Relaxed point defects in BeMg3Ga8Te16 (P-4)

Each is one defect in a periodic cell, named by the atoms that it adds and removes. Nearby atoms may have rearranged, and its site needn't be the most stable one. Unless it was free, the lattice is the bulk crystal's, which may come from another functional.

One Te vacancy (Be2Ga16Mg6Te31, charge +2), relaxed in r2SCAN:
55
Lattice="-8.6313 -8.6313 0 8.6313 -8.6313 0 0 -8.6313 11.9058" pbc="T T T"
Ga -0.068 -4.354 0.045
Ga -0.007 -12.997 0.06
Mg -4.318 -4.418 0.06
Te -2.201 -8.558 1.435
Te -6.529 -8.714 1.467
Te 6.697 -8.555 1.509
Te 2.06 -12.826 1.645
Te 2.091 -4.218 1.557
Te -2.059 -13.073 1.667
Te -2.07 -4.435 1.688
Ga 2.096 -15.125 2.93
Ga -2.112 -10.77 2.934
Ga 6.565 -10.792 2.994
Ga 2.101 -5.954 3.438
Te 0.183 -10.622 4.233
Te 0.183 -19.318 4.349
Te -0.147 -15.214 4.317
Te 4.36 -15.03 4.312
Te -4.381 -10.859 4.304
Te 4.253 -10.848 4.283
Te -0.202 -6.565 4.343
Te -4.196 -14.978 4.416
Mg 0.035 -12.906 5.861
Ga 4.3 -12.946 5.938
Mg -0.03 -21.534 6.003
Ga 0.005 -17.252 5.959
Mg 4.299 -17.258 5.964
Ga -4.247 -12.839 6.046
Ga 0.022 -8.665 5.968
Mg 4.291 -8.667 6.002
Te -2.055 -17.393 7.574
Te 2.047 -17.073 7.59
Te -6.379 -12.96 7.619
Te 2.226 -13.02 7.585
Te 6.361 -12.864 7.611
Te -2.144 -12.839 7.613
Te -2.052 -8.774 7.56
Te 2.042 -8.503 7.607
Ga 2.083 -19.299 8.935
Ga 6.552 -15.15 8.905
Ga -2.163 -15.142 8.915
Ga 2.113 -10.767 8.959
Te 4.225 -15.283 10.242
Te -4.457 -15.203 10.218
Te 4.384 -19.471 10.259
Te -4.233 -19.363 10.257
Te 0.087 -23.82 10.448
Te -0.124 -19.432 10.411
Te 0.027 -15.233 10.456
Te -0.077 -10.751 10.466
Ga 4.997 -17.371 11.509
Be -0.653 -17.343 11.524
Ga -4.399 -17.274 11.822
Mg -4.239 -21.631 11.878
Be -8.541 -17.285 11.9

One Te vacancy (Be2Ga16Mg6Te31, charge -2), relaxed in r2SCAN:
55
Lattice="-8.6313 -8.6313 0 8.6313 -8.6313 0 0 -8.6313 11.9058" pbc="T T T"
Ga 0.021 -12.963 0.014
Mg -4.282 -4.323 0.031
Ga -0.031 -4.236 0.067
Te -6.609 -8.719 1.387
Te 2.07 -8.694 1.447
Te -2.109 -8.647 1.375
Te 6.535 -8.457 1.475
Te -2.044 -13.051 1.626
Te 2.079 -12.903 1.634
Te 2.092 -4.226 1.632
Te -2.059 -4.357 1.709
Ga 2.157 -15.219 2.954
Ga -2.003 -10.797 2.991
Ga 6.499 -10.664 2.972
Ga 2.109 -6.493 2.963
Te 4.461 -15.128 4.167
Te -4.31 -10.903 4.307
Te 4.277 -10.87 4.298
Te -0.149 -6.527 4.31
Te 0.139 -19.235 4.353
Te -4.254 -15.073 4.351
Te 0.218 -10.708 4.434
Te 0.071 -14.962 4.576
Ga 3.703 -13.117 5.939
Mg -4.282 -8.619 5.91
Ga 0.01 -17.179 5.981
Ga -4.199 -12.964 5.972
Mg 8.524 -12.888 5.977
Mg 4.265 -8.705 5.996
Ga 0.056 -8.57 5.953
Mg 0.831 -12.788 6.413
Te 6.163 -12.968 7.442
Te -2.035 -12.927 7.527
Te -2.045 -17.386 7.596
Te 2.104 -17.113 7.58
Te -6.365 -12.963 7.555
Te -2.035 -8.758 7.556
Te 2.033 -8.587 7.626
Ga 1.726 -11.187 8.613
Ga 6.484 -15.108 8.895
Ga 2.157 -19.355 8.983
Ga -2.103 -15.128 8.962
Te -4.477 -19.42 10.101
Te 4.442 -19.32 10.289
Te -4.392 -15.195 10.271
Te 4.207 -15.163 10.252
Te 0.053 -23.79 10.405
Te -0.073 -19.357 10.425
Te 0.076 -15.122 10.48
Te -0.223 -10.684 10.523
Ga -4.384 -17.39 11.757
Mg -4.293 -21.518 11.864
Be -0.003 -17.26 11.873
Ga 4.309 -17.221 11.883
Be 8.554 -17.24 11.886

One Mg vacancy (Be2Ga16Mg5Te32, charge -2), relaxed in r2SCAN:
55
Lattice="-8.6313 -8.6313 0 8.6313 -8.6313 0 0 -8.6313 11.9058" pbc="T T T"
Ga 0.006 -4.317 0.01
Ga 0.001 -12.949 0.061
Te -6.543 -8.701 1.431
Te 2.083 -8.712 1.444
Te -2.088 -8.572 1.433
Te 6.558 -8.539 1.451
Te -2.065 -4.385 1.623
Te 2.073 -4.245 1.628
Te -2.066 -13.009 1.658
Te 2.073 -12.895 1.652
Ga 2.045 -15.178 3.016
Ga -2.039 -10.723 3.02
Ga 6.515 -10.737 2.956
Ga 2.114 -6.524 2.962
Te 0.125 -19.299 4.33
Te -4.256 -15.038 4.32
Te 4.385 -15.033 4.312
Te -4.382 -10.88 4.31
Te 4.249 -10.873 4.305
Te -0.142 -6.586 4.316
Te -0.055 -15.036 4.495
Te 0.058 -10.856 4.503
Ga -0.022 -17.183 5.903
Ga 0.021 -8.7 5.897
Mg 0.001 -4.318 5.93
Ga 4.211 -12.969 5.997
Ga -4.211 -12.937 6.003
Mg -4.316 -8.641 5.96
Mg 4.312 -8.643 5.974
Te -2.031 -12.973 7.403
Te 2.024 -12.918 7.392
Te -2.046 -17.409 7.58
Te 2.047 -17.152 7.565
Te -6.375 -12.995 7.578
Te 6.375 -12.901 7.568
Te -2.042 -8.745 7.569
Te 2.044 -8.483 7.578
Ga -2.143 -15.093 8.886
Ga 2.132 -10.798 8.88
Ga 2.136 -19.37 8.958
Ga 6.485 -15.154 8.953
Te -4.228 -19.335 10.247
Te -4.417 -15.183 10.247
Te 4.179 -15.172 10.245
Te 4.439 -19.338 10.252
Te 0.049 -15.176 10.437
Te -0.062 -10.727 10.429
Te 0.05 -23.802 10.46
Te -0.066 -19.361 10.454
Ga -4.318 -17.261 11.849
Mg -4.296 -21.563 11.904
Mg 4.302 -21.585 11.901
Be -0.013 -17.255 11.891
Ga 4.319 -17.253 11.859
Be 0.002 -8.648 11.89

One Mg vacancy (Be2Ga16Mg5Te32, charge -1, atomic moments summing to 0.6 μB), relaxed in r2SCAN:
55
Lattice="-8.6313 -8.6313 0 8.6313 -8.6313 0 0 -8.6313 11.9058" pbc="T T T"
Mg -4.294 -12.945 0.011
Mg -4.325 -4.332 0.008
Ga 0.006 -4.313 0.009
Ga 0.006 -12.945 0.057
Te -6.544 -8.672 1.438
Te 2.07 -8.732 1.446
Te -2.07 -8.578 1.441
Te 6.56 -8.55 1.449
Te -2.058 -4.398 1.63
Te 2.068 -4.244 1.631
Te -2.054 -13.027 1.665
Te 2.068 -12.863 1.661
Ga 2.108 -6.528 2.946
Ga 2.048 -15.146 3.025
Ga -2.063 -10.745 3.017
Ga 6.523 -10.747 2.95
Te 0.136 -19.312 4.321
Te -4.256 -15.043 4.302
Te 4.383 -15.035 4.315
Te -4.398 -10.866 4.3
Te 4.254 -10.871 4.307
Te -0.15 -6.601 4.304
Te -0.085 -15.055 4.496
Te 0.062 -10.857 4.539
Ga -0.015 -17.211 5.904
Ga 0.025 -8.661 5.934
Mg -0.012 -4.327 5.929
Mg -4.314 -17.273 5.97
Mg 4.313 -17.269 5.968
Ga 4.238 -12.968 5.989
Ga -4.259 -12.941 5.96
Te 1.998 -12.858 7.335
Te -2.073 -12.928 7.396
Te -2.042 -17.411 7.578
Te 2.044 -17.145 7.57
Te -6.379 -13.01 7.577
Te 6.368 -12.897 7.591
Te -2.046 -8.755 7.582
Te 2.061 -8.462 7.589
Ga 2.131 -19.376 8.949
Ga -2.11 -15.107 8.872
Ga 2.126 -10.77 8.896
Ga 6.497 -15.153 8.969
Te 4.437 -19.358 10.245
Te -4.397 -15.181 10.235
Te -4.231 -19.346 10.254
Te 4.184 -15.189 10.255
Te -0.07 -19.365 10.443
Te 0.07 -15.169 10.429
Te -0.07 -10.722 10.434
Te 0.065 -23.798 10.462
Ga -4.306 -17.261 11.851
Be -0.009 -17.265 11.877
Ga 4.328 -17.278 11.861
Be 0.011 -8.639 11.89

One Ga vacancy (Be2Ga15Mg6Te32, charge -3), relaxed in r2SCAN:
55
Lattice="-8.6313 -8.6313 0 8.6313 -8.6313 0 0 -8.6313 11.9058" pbc="T T T"
Ga 0.04 -12.972 0.046
Ga -0.024 -4.292 0.037
Mg 4.319 -12.945 0.073
Te -6.569 -8.732 1.415
Te 2.091 -8.701 1.438
Te -2.084 -8.563 1.444
Te 6.573 -8.51 1.424
Te -2.077 -13.016 1.61
Te 2.089 -4.254 1.606
Te 2.066 -12.915 1.687
Te -2.049 -4.347 1.675
Ga 2.189 -15.243 3.027
Ga -2.088 -10.748 2.961
Ga 6.454 -10.65 3.008
Ga 2.083 -6.519 2.965
Te 0.151 -19.306 4.326
Te -0.154 -15.21 4.328
Te -4.28 -15.049 4.343
Te -4.37 -10.871 4.312
Te 0.149 -10.699 4.336
Te -0.164 -6.553 4.325
Te 4.284 -14.966 4.406
Te 4.353 -10.945 4.377
Mg 4.344 -17.188 5.898
Mg 4.284 -8.745 5.906
Ga 0.001 -17.26 5.953
Ga -4.318 -12.951 5.961
Mg 0.127 -12.98 6.008
Mg 8.506 -12.911 6.005
Ga 0 -8.623 5.953
Te 6.285 -12.98 7.501
Te 2.338 -12.901 7.525
Te -2.069 -17.393 7.58
Te 2.075 -17.132 7.573
Te -6.421 -12.985 7.572
Te -2.21 -12.91 7.565
Te -2.044 -8.775 7.58
Te 2.048 -8.481 7.579
Ga 6.58 -15.069 8.889
Ga 2.031 -10.806 8.9
Ga 2.105 -19.358 8.96
Ga -2.114 -15.161 8.96
Te -4.272 -19.313 10.233
Te 4.247 -15.201 10.222
Te 4.384 -19.346 10.297
Te -4.399 -15.169 10.288
Te 0.102 -23.82 10.462
Te -0.086 -19.363 10.459
Te 0.08 -15.171 10.46
Te -0.124 -10.7 10.464
Mg 4.32 -12.945 11.831
Ga -4.333 -17.284 11.866
Be -0.002 -17.266 11.898
Ga 4.337 -17.224 11.865
Be -0.008 -8.626 11.886

One Ga vacancy (Be2Ga15Mg6Te32, charge -2, atomic moments summing to 0.6 μB), relaxed in r2SCAN:
55
Lattice="-8.6313 -8.6313 0 8.6313 -8.6313 0 0 -8.6313 11.9058" pbc="T T T"
Mg 4.34 -12.946 0.05
Be -0.001 -8.614 -0.001
Ga 0.001 -4.283 0.022
Ga 0.041 -12.954 0.065
Te -6.54 -8.682 1.434
Te 2.086 -8.701 1.443
Te -2.096 -8.542 1.459
Te 6.576 -8.495 1.453
Te -2.068 -13.007 1.637
Te 2.087 -4.233 1.62
Te 2.096 -12.862 1.684
Te -2.026 -4.341 1.654
Ga 2.215 -15.163 3.029
Ga -2.102 -10.733 2.973
Ga 6.468 -10.664 2.995
Ga 2.098 -6.513 2.951
Te 0.153 -19.303 4.331
Te -0.092 -15.185 4.341
Te 4.468 -15.057 4.318
Te -4.278 -15.047 4.343
Te 4.342 -10.983 4.345
Te -4.392 -10.861 4.315
Te 0.146 -10.68 4.331
Te -0.134 -6.551 4.333
Mg 4.299 -8.767 5.88
Ga 0.017 -17.254 5.952
Ga -4.364 -12.951 5.961
Mg 0.067 -12.931 6.008
Mg 8.492 -12.899 6.003
Mg -4.275 -8.602 5.97
Ga 0.017 -8.619 5.961
Te 6.046 -13.217 7.207
Te -2.061 -17.399 7.557
Te 2.074 -17.115 7.592
Te -6.46 -12.975 7.598
Te 2.189 -12.983 7.649
Te -2.26 -12.901 7.564
Te -2.014 -8.823 7.609
Te 2.08 -8.503 7.567
Ga -2.121 -15.161 8.948
Ga 6.543 -15.108 8.897
Ga 2.045 -10.798 8.913
Ga 2.123 -19.345 8.984
Te -4.254 -19.331 10.225
Te 4.409 -19.33 10.302
Te -4.407 -15.177 10.272
Te 4.242 -15.197 10.252
Te 0.089 -23.779 10.443
Te -0.085 -19.356 10.464
Te 0.071 -15.171 10.458
Te -0.097 -10.662 10.493
Be -0.005 -25.844 11.903
Ga -4.317 -17.281 11.852
Ga 4.345 -17.227 11.891
Mg 4.325 -12.939 11.866

One interstitial Te atom (Be2Ga16Mg6Te33, charge -2), loosely relaxed in r2SCAN:
57
Lattice="-8.6313 -8.6313 0 8.6313 -8.6313 0 0 -8.6313 11.9058" pbc="T T T"
Ga 4.337 -8.696 0
Be 0.064 -8.367 0.035
Ga -0.011 -4.336 0.014
Be 0.051 -0.424 0.186
Te 1.847 -12.947 1.257
Te -2.098 -8.522 1.432
Te -2.055 -13.003 1.465
Te 6.559 -8.717 1.503
Te 2.102 -8.612 1.459
Te -6.499 -8.976 1.586
Te -2.086 -4.48 1.628
Te 2.108 -4.219 1.572
Ga 1.719 -15.191 2.547
Ga -2.091 -10.776 2.832
Ga 6.452 -10.859 2.996
Ga 2.2 -6.451 2.956
Te 3.906 -14.819 3.868
Te 4.063 -10.642 4.085
Te -0.337 -15.234 4.202
Te 0.176 -10.743 4.207
Te -0.005 -6.535 4.342
Te 0.03 -19.461 4.442
Te -4.212 -14.858 4.353
Te -4.24 -10.65 4.381
Ga 3.788 -12.768 5.532
Mg 4.596 -16.75 5.831
Mg -0.101 -12.976 5.839
Mg -4.252 -17.171 5.897
Ga 0.065 -17.233 5.858
Ga 0.072 -8.689 5.858
Ga -4.302 -12.759 5.988
Mg 8.466 -13.001 6.22
Te 5.816 -13.978 6.441
Te 2.207 -16.977 7.355
Te -1.995 -17.43 7.496
Te 2.094 -12.938 7.54
Te -1.93 -8.937 7.526
Te 2.103 -8.493 7.502
Te -2.215 -12.942 7.62
Te -6.368 -12.809 7.612
Te -1.348 -21.614 8.949
Ga 2.176 -19.108 8.933
Ga 2.068 -10.692 8.948
Ga -2.109 -15.234 8.964
Ga 6.899 -15.553 9.281
Te -4.246 -19.366 10.201
Te -4.425 -15.27 10.228
Te 4.388 -15.348 10.233
Te 4.454 -19.348 10.263
Te 0.13 -15.109 10.413
Te -0.136 -10.821 10.433
Te 0.082 -18.864 10.47
Te 0.325 -24.383 10.805
Ga -0.154 -21.635 11.382
Mg 4.325 -13.04 11.792
Ga -4.347 -17.337 11.873
Mg -4.345 -13.007 11.865

One interstitial Te atom (Be2Ga16Mg6Te33, charge -1, atomic moments summing to 0.6 μB), loosely relaxed in r2SCAN:
57
Lattice="-8.6313 -8.6313 0 8.6313 -8.6313 0 0 -8.6313 11.9058" pbc="T T T"
Be 0.059 -8.439 0.018
Ga -0.009 -4.331 0.022
Be 0.058 -0.302 0.168
Te 1.874 -12.938 1.349
Te 2.104 -8.635 1.442
Te -2.082 -8.547 1.423
Te -2.079 -13.033 1.481
Te 6.561 -8.665 1.495
Te -6.501 -8.937 1.571
Te -2.084 -4.474 1.629
Te 2.102 -4.21 1.577
Ga 1.777 -15.19 2.635
Ga -2.09 -10.783 2.841
Ga 2.192 -6.46 2.93
Ga 6.473 -10.836 2.967
Te 3.996 -14.829 3.947
Te 4.078 -10.63 4.069
Te -0.295 -15.234 4.245
Te 0.174 -10.748 4.213
Te -4.205 -14.886 4.315
Te -4.274 -10.713 4.343
Te -0.01 -6.553 4.325
Te 0.042 -19.438 4.421
Ga 3.774 -12.712 5.563
Mg 4.519 -16.885 5.835
Ga 0.052 -17.251 5.89
Mg -4.249 -17.172 5.897
Mg -0.103 -12.964 5.864
Ga 0.073 -8.69 5.855
Ga -4.289 -12.808 5.967
Mg 8.523 -12.998 6.155
Te 5.829 -13.928 6.46
Te 2.181 -17.015 7.409
Te -2.01 -17.432 7.518
Te -1.947 -8.915 7.511
Te 2.102 -8.488 7.495
Te -6.35 -12.867 7.595
Te -2.223 -12.918 7.628
Te 2.096 -12.944 7.562
Te -1.45 -21.56 8.809
Ga 2.212 -19.189 8.918
Ga 2.068 -10.679 8.947
Ga -2.109 -15.217 8.959
Ga 6.838 -15.515 9.24
Te -4.258 -19.345 10.217
Te -4.421 -15.253 10.234
Te 4.364 -15.34 10.227
Te 4.472 -19.36 10.267
Te 0.077 -18.995 10.442
Te 0.124 -15.126 10.415
Te -0.12 -10.778 10.448
Te 0.323 -24.258 10.705
Ga -0.156 -21.644 11.502
Mg 4.302 -13.026 11.784
Ga -4.34 -17.312 11.877
Ga 4.342 -17.33 11.898
Mg -4.351 -13.003 11.881

One interstitial Mg atom (Be2Ga16Mg7Te32, charge +2), loosely relaxed in r2SCAN:
57
Lattice="-8.6313 -8.6313 0 8.6313 -8.6313 0 0 -8.6313 11.9058" pbc="T T T"
Ga -0.004 -4.358 0.047
Mg 4.291 -4.365 0.004
Be -0.008 -0.043 -0.001
Te 2.067 -8.58 1.346
Te -2.128 -8.581 1.443
Te 2.096 -13.093 1.476
Te -6.556 -8.785 1.451
Te 6.552 -8.576 1.46
Te -2.087 -13.102 1.666
Te -2.069 -4.46 1.665
Te 2.055 -4.23 1.656
Ga -2.25 -10.787 2.873
Ga 6.624 -10.787 2.888
Ga 2.093 -15.293 3.022
Mg 2.15 -10.8 2.971
Ga 2.09 -6.452 3.032
Te 0.172 -19.37 4.337
Te -0.18 -15.282 4.314
Te -4.256 -15.058 4.335
Te 4.38 -15.08 4.321
Te -4.459 -10.9 4.306
Te -0.192 -6.622 4.315
Te 4.443 -10.877 4.489
Te -0.117 -10.767 4.501
Ga -0.007 -17.324 5.967
Mg -0.034 -13.123 6.028
Ga -4.34 -12.965 5.976
Mg -4.326 -8.692 5.993
Ga -0.013 -8.575 6.036
Mg -0.025 -4.361 5.951
Mg -4.314 -17.197 6.086
Ga 4.29 -13.092 6.051
Te -2.036 -17.442 7.618
Te 2.04 -17.153 7.591
Te 2.205 -13.055 7.642
Te -6.423 -13.046 7.61
Te -2.269 -12.939 7.63
Te 6.387 -12.946 7.625
Te -2.068 -8.803 7.615
Te 2.036 -8.538 7.629
Ga 2.098 -19.399 8.951
Ga -2.151 -15.205 8.984
Ga 6.478 -15.203 8.994
Ga 2.099 -10.783 9.014
Te 4.4 -19.373 10.245
Te -4.462 -15.263 10.231
Te -4.225 -19.382 10.269
Te 4.172 -15.236 10.259
Te -0.112 -19.387 10.436
Te 0.05 -23.84 10.456
Te 0.048 -15.207 10.461
Te -0.112 -10.768 10.467
Ga 4.4 -17.308 11.817
Mg -4.205 -13.013 11.811
Ga -0.108 -21.606 11.885
Ga -4.351 -17.308 11.855
Be -0.113 -17.303 11.853

One interstitial Be atom (Be3Ga16Mg6Te32, charge +2), relaxed in r2SCAN:
57
Lattice="-8.6313 -8.6313 0 8.6313 -8.6313 0 0 -8.6313 11.9058" pbc="T T T"
Ga 0.067 -4.399 0.002
Mg 4.316 -4.326 0.012
Be -0.025 -0.06 0.018
Ga -0.016 -12.961 0.071
Te -6.555 -8.763 1.458
Te 2.089 -8.749 1.47
Te -2.109 -8.568 1.46
Te 6.542 -8.642 1.478
Te -2.108 -4.45 1.585
Te -2.083 -13.014 1.676
Te 2.073 -12.865 1.662
Te 2.058 -4.242 1.666
Ga 2.098 -15.177 2.875
Be -2.157 -6.544 2.936
Ga 2.141 -6.542 2.897
Ga 6.521 -10.782 3.035
Ga -2.136 -10.789 3.054
Te 0.162 -19.348 4.327
Te -0.089 -15.224 4.319
Te -4.291 -15.082 4.35
Te -4.43 -10.908 4.335
Te 4.231 -10.925 4.32
Te 0.143 -10.692 4.337
Te 4.405 -15.107 4.36
Te -0.125 -6.571 4.389
Mg 0.018 -12.975 5.95
Mg -0.006 -21.52 6.021
Ga 0.014 -17.277 5.951
Ga -4.331 -12.995 5.99
Ga 4.38 -12.922 6.028
Ga -0.046 -8.722 6.027
Mg 4.3 -8.686 6.003
Mg -4.3 -8.75 6.052
Te -2.037 -17.438 7.572
Te 2.05 -17.136 7.594
Te -6.403 -13.016 7.646
Te 2.262 -13.041 7.606
Te -2.225 -12.926 7.594
Te 2.03 -8.516 7.604
Te 6.419 -12.914 7.676
Te -2.058 -8.81 7.663
Ga -2.121 -15.198 8.944
Ga 2.114 -19.365 8.998
Ga 6.5 -15.19 9.04
Ga 2.127 -10.766 8.989
Te -4.442 -15.22 10.208
Te -4.195 -19.334 10.281
Te 4.419 -19.345 10.271
Te 4.192 -15.221 10.298
Te 0.092 -15.223 10.432
Te 0.063 -23.837 10.518
Te -0.099 -19.364 10.488
Te -0.095 -10.79 10.466
Mg 4.219 -21.618 11.833
Ga -4.406 -17.244 11.834
Be 0.064 -17.259 11.894
Ga 4.323 -17.293 11.891

One interstitial Ga atom (Be2Ga17Mg6Te32, charge +3), loosely relaxed in r2SCAN:
57
Lattice="-8.6313 -8.6313 0 8.6313 -8.6313 0 0 -8.6313 11.9058" pbc="T T T"
Ga 0.033 -12.914 0.043
Be 0.037 -8.575 -0.001
Te -6.517 -8.584 1.385
Te 2.111 -8.642 1.458
Te -2.04 -8.482 1.458
Te 6.543 -8.502 1.455
Te 2.122 -4.289 1.51
Te 2.099 -12.833 1.647
Te -2.033 -13.03 1.666
Te -2.044 -4.41 1.658
Ga -1.98 -10.708 2.835
Ga 6.429 -10.723 2.836
Ga -6.458 -10.72 2.962
Ga 2.128 -15.016 3.071
Ga 2.123 -6.551 3.066
Te -0.162 -15.187 4.312
Te -4.212 -14.972 4.324
Te 4.428 -14.955 4.324
Te 4.256 -10.802 4.317
Te 0.156 -10.668 4.341
Te -0.164 -6.557 4.312
Te -4.249 -10.786 4.428
Te 0.006 -19.325 4.458
Mg -4.276 -17.22 6.001
Mg 0 -12.923 5.957
Ga 4.338 -12.874 5.981
Ga 0.025 -8.608 5.961
Ga 0.069 -17.107 6.052
Mg 4.339 -17.079 6.066
Ga -4.342 -13.024 6.078
Mg 0.023 -4.436 6.053
Te -2.006 -17.367 7.608
Te 2.249 -12.969 7.597
Te 6.412 -12.853 7.635
Te -2.225 -12.845 7.626
Te -2.016 -8.748 7.594
Te 2.071 -8.443 7.578
Te 2.097 -17.072 7.652
Te -6.396 -12.977 7.686
Ga 2.134 -10.691 8.934
Ga 2.148 -19.321 9.036
Ga -2.114 -15.121 8.988
Ga 6.515 -15.143 8.978
Te -4.183 -19.307 10.21
Te 4.206 -15.178 10.247
Te 4.453 -19.3 10.288
Te -4.431 -15.187 10.259
Te -0.095 -10.662 10.401
Te 0.093 -23.777 10.471
Te -0.068 -19.309 10.48
Te 0.104 -15.107 10.456
Mg -4.148 -21.546 11.804
Ga -4.159 -17.268 11.799
Be 8.518 -17.254 11.849
Ga 4.318 -17.226 11.866
Mg -4.302 -12.938 11.897
Ga -0.101 -12.856 11.857

One interstitial Ga atom (Be2Ga17Mg6Te32, charge +1), loosely relaxed in r2SCAN:
57
Lattice="-8.6313 -8.6313 0 8.6313 -8.6313 0 0 -8.6313 11.9058" pbc="T T T"
Be 8.612 -8.642 0.005
Mg 4.307 -4.354 0.003
Ga 0.084 -4.334 0.005
Ga -0.005 -12.971 0.057
Te -2.067 -8.772 1.347
Te 2.113 -8.732 1.441
Te 6.53 -8.508 1.445
Te -6.555 -8.74 1.468
Te -2.062 -4.201 1.537
Te -2.076 -13.116 1.653
Te 2.059 -12.869 1.677
Te 2.079 -4.248 1.671
Ga -3.781 -6.498 1.787
Ga 2.085 -6.548 2.948
Ga 1.96 -15.162 2.991
Ga -2.104 -10.878 3.014
Ga 6.537 -10.63 3.019
Te 0.166 -19.307 4.333
Te -4.281 -15.07 4.323
Te -4.393 -10.915 4.324
Te 4.24 -10.87 4.314
Te 0.152 -10.706 4.331
Te -0.201 -6.602 4.264
Te -0.268 -15.238 4.359
Te 4.18 -15.072 4.546
Mg -0.02 -12.962 5.944
Ga -0.005 -8.625 5.934
Mg 0.007 -4.353 5.891
Mg -4.316 -17.281 6.003
Ga -0.012 -17.282 5.989
Ga -4.331 -13.003 5.975
Ga 4.337 -12.859 6.051
Mg -4.3 -8.779 6.081
Te -2.053 -17.447 7.619
Te 2.04 -17.138 7.604
Te -6.421 -13.028 7.595
Te 2.211 -12.99 7.603
Te -2.243 -12.911 7.609
Te 6.454 -12.904 7.61
Te -2.006 -8.786 7.615
Te 2.038 -8.49 7.572
Ga 2.091 -19.386 8.958
Ga -2.119 -15.185 8.953
Ga 6.518 -15.169 8.989
Ga 2.068 -10.728 8.952
Te -4.256 -19.405 10.217
Te 4.402 -19.319 10.221
Te -4.431 -15.23 10.209
Te 4.2 -15.2 10.232
Te 0.093 -23.818 10.47
Te -0.087 -19.386 10.461
Te 0.079 -15.196 10.458
Te -0.1 -10.736 10.469
Mg 4.242 -21.555 11.815
Ga -4.378 -17.341 11.784
Ga 4.319 -17.26 11.844
Be 0.08 -17.297 11.861

One interstitial Ga atom (Be2Ga17Mg6Te32, charge +2, atomic moments summing to 0.6 μB), relaxed in r2SCAN:
57
Lattice="-8.6313 -8.6313 0 8.6313 -8.6313 0 0 -8.6313 11.9058" pbc="T T T"
Ga -0.054 -12.972 0.021
Te -2.096 -8.842 1.288
Te -6.596 -8.739 1.434
Te 2.08 -8.745 1.414
Te 6.504 -8.49 1.428
Te -2.139 -4.182 1.476
Te -2.116 -13.151 1.62
Te 2.015 -12.869 1.636
Te 2.036 -4.226 1.634
Ga -2.262 -6.556 2.838
Ga 2.168 -6.54 2.839
Ga 1.987 -15.167 2.872
Ga -2.147 -10.938 3.003
Ga 6.49 -10.603 3.013
Te 0.131 -19.302 4.301
Te -0.2 -15.218 4.312
Te -4.271 -15.078 4.303
Te -4.44 -10.927 4.285
Te 4.19 -10.885 4.286
Te 0.125 -10.707 4.29
Te -0.019 -6.557 4.42
Te 4.169 -15.068 4.497
Mg -0.022 -12.965 5.929
Mg -0.036 -21.475 5.989
Ga -0.028 -17.26 5.951
Ga -4.361 -13.002 5.951
Ga 4.293 -12.846 6.049
Mg -4.356 -8.794 6.043
Ga -0.064 -8.743 5.993
Mg 4.264 -8.665 5.977
Te -2.082 -17.431 7.57
Te 2.01 -17.135 7.587
Te -6.429 -13.029 7.6
Te 2.187 -12.988 7.617
Te -2.267 -12.919 7.569
Te 6.384 -12.895 7.629
Te -2.087 -8.795 7.612
Te 1.997 -8.497 7.571
Ga -2.159 -15.183 8.929
Ga 2.086 -19.382 8.953
Ga 6.474 -15.17 8.988
Ga 2.054 -10.725 8.975
Te -4.262 -19.343 10.235
Te 4.394 -19.335 10.221
Te -4.468 -15.214 10.214
Te 4.154 -15.209 10.223
Te 0.058 -23.822 10.443
Te -0.123 -19.384 10.426
Te 0.046 -15.203 10.426
Te -0.152 -10.739 10.444
Mg 4.155 -21.583 11.797
Ga -4.451 -17.274 11.79
Be 0.072 -17.302 11.815
Ga 4.304 -17.272 11.825
Be 8.57 -17.272 11.889
Ga 0.052 -12.976 11.861
Mg 4.281 -12.966 11.867

Te in place of one Mg atom (Be2Ga16Mg5Te33, charge +2), relaxed in r2SCAN:
56
Lattice="-8.6313 -8.6313 0 8.6313 -8.6313 0 0 -8.6313 11.9058" pbc="T T T"
Mg -4.295 -12.958 0.028
Ga 0.013 -12.952 0.024
Ga 0.017 -4.321 0.066
Te -6.555 -8.716 1.425
Te 6.55 -8.568 1.444
Te -2.102 -8.541 1.418
Te 2.059 -8.706 1.481
Te 2.086 -12.836 1.628
Te -2.058 -4.424 1.649
Te -2.031 -13.048 1.658
Te 2.086 -4.207 1.656
Ga 2.177 -15.137 2.858
Ga 6.542 -10.766 2.931
Ga -2.088 -10.735 2.884
Ga 2.095 -6.483 2.957
Te -0.139 -15.388 4.194
Te 0.281 -10.472 4.153
Te 0.16 -19.33 4.308
Te 4.391 -15.065 4.285
Te -4.252 -15.032 4.324
Te 4.255 -10.854 4.288
Te -4.328 -10.85 4.296
Te -0.171 -6.537 4.302
Ga 4.376 -12.962 5.855
Ga -4.378 -12.933 5.921
Te -0.074 -12.925 5.92
Mg 8.595 -12.932 5.946
Mg -4.297 -17.268 5.978
Ga 0.033 -17.34 5.998
Mg -4.298 -8.644 5.982
Ga 0.016 -8.54 5.969
Te -2.036 -17.383 7.592
Te 2.077 -17.121 7.593
Te -6.415 -12.993 7.599
Te 2.273 -13.024 7.637
Te 6.346 -12.895 7.613
Te -2.028 -8.781 7.58
Te 2.072 -8.493 7.584
Te -2.384 -12.856 7.802
Ga 2.109 -19.362 8.981
Ga 6.512 -15.174 8.982
Ga 2.08 -10.665 9.042
Ga -2.107 -15.228 9.078
Te -4.218 -19.363 10.245
Te 4.418 -19.331 10.256
Te -4.451 -15.208 10.25
Te 4.21 -15.187 10.266
Te 0.088 -23.8 10.444
Te -0.09 -19.355 10.454
Te 0.122 -15.173 10.478
Te -0.125 -10.731 10.472
Ga -4.328 -17.282 11.849
Be -0.01 -17.268 11.903
Ga 4.301 -17.272 11.88
Be 8.621 -17.25 11.885
Mg -4.295 -12.956 11.897
